Relaxed surfaces of FeGaO3 (R-3)

Miller indices refer to the conventional cell with roughly a = 5.0 Å, c = 13.6 Å. A slab's termination, or an adsorbate's site, needn't be the most stable one. Unless it was free, the lattice is the bulk crystal's, which may come from another functional.

A (0001) slab with OH added as an adsorbate (4 Fe, 4 Ga, 1 H and 13 O atoms, net moment 1 μB), relaxed in r2SCAN with the first 11 atoms held:
22
Lattice="5.0232 0 0 -2.5116 4.3502 0 0 0 22.7068" pbc="T T F"
Ga 0 2.9 6.586
O 1.561 0.039 6.669
O 4.208 1.332 6.669
O 1.765 2.978 6.669
Fe 2.512 1.45 7.524
Fe 0 0 8.014
O 3.268 0.081 8.971
O 0.947 1.479 8.971
O 3.319 2.79 8.971
Ga 0 2.9 9.897
Ga 2.512 1.45 10.308
O -0.78 1.557 11.153
O 1.524 2.922 11.247
O -0.744 4.247 11.254
Fe -0.005 0.103 12.249
Fe 0.059 2.996 12.597
O 3.467 0.104 13.445
O 0.807 1.585 13.424
O -1.57 3.048 13.396
Ga 2.577 1.561 14.174
O 2.568 1.487 15.94
H 1.941 2.087 16.354

A (0001) slab (4 Fe, 4 Ga and 12 O atoms), relaxed in r2SCAN with the first 11 atoms held:
20
Lattice="5.0232 0 0 -2.5116 4.3502 0 0 0 22.7068" pbc="T T F"
Ga 0 2.9 6.586
O 1.561 0.039 6.669
O 4.208 1.332 6.669
O 1.765 2.978 6.669
Fe 2.512 1.45 7.524
Fe 0 0 8.014
O 3.268 0.081 8.971
O 0.947 1.479 8.971
O 3.319 2.79 8.971
Ga 0 2.9 9.897
Ga 2.512 1.45 10.308
O -0.808 1.56 11.233
O 1.564 2.871 11.234
O -0.757 4.27 11.233
Fe 0 0 12.189
Fe 0 2.9 12.68
O 0.746 1.371 13.535
O -1.697 3.018 13.535
O 0.95 4.311 13.537
Ga 2.511 1.45 13.62

A (0001) slab (4 Fe, 4 Ga and 12 O atoms), relaxed in HSE06+D4 with the first 11 atoms held:
20
Lattice="5.0232 0 0 -2.5116 4.3502 0 0 0 22.7068" pbc="T T F"
Ga 0 2.9 6.586
O 1.561 0.039 6.669
O 4.208 1.332 6.669
O 1.765 2.978 6.669
Fe 2.512 1.45 7.524
Fe 0 0 8.014
O 3.268 0.081 8.971
O 0.947 1.479 8.971
O 3.319 2.79 8.971
Ga 0 2.9 9.897
Ga 2.512 1.45 10.308
O -0.809 1.565 11.225
O 1.561 2.867 11.225
O -0.752 4.269 11.225
Fe 0 0 12.166
Fe 0 2.9 12.655
O 0.75 1.372 13.496
O -1.698 3.015 13.496
O 0.949 4.313 13.496
Ga 2.512 1.45 13.57

A (0001) slab with OH added as an adsorbate (4 Fe, 4 Ga, 1 H and 13 O atoms, net moment 1 μB), relaxed in HSE06+D4 with the first 11 atoms held:
22
Lattice="5.0232 0 0 -2.5116 4.3502 0 0 0 22.7068" pbc="T T F"
Ga 0 2.9 6.586
O 1.561 0.039 6.669
O 4.208 1.332 6.669
O 1.765 2.978 6.669
Fe 2.512 1.45 7.524
Fe 0 0 8.014
O 3.268 0.081 8.971
O 0.947 1.479 8.971
O 3.319 2.79 8.971
Ga 0 2.9 9.897
Ga 2.512 1.45 10.308
O -0.782 1.566 11.14
O 1.515 2.924 11.244
O -0.739 4.244 11.244
Fe -0.006 0.108 12.227
Fe 0.056 3.001 12.569
O 3.464 0.106 13.407
O 0.798 1.598 13.384
O -1.555 3.048 13.367
Ga 2.582 1.56 14.132
O 2.538 1.503 15.894
H 1.918 2.111 16.3
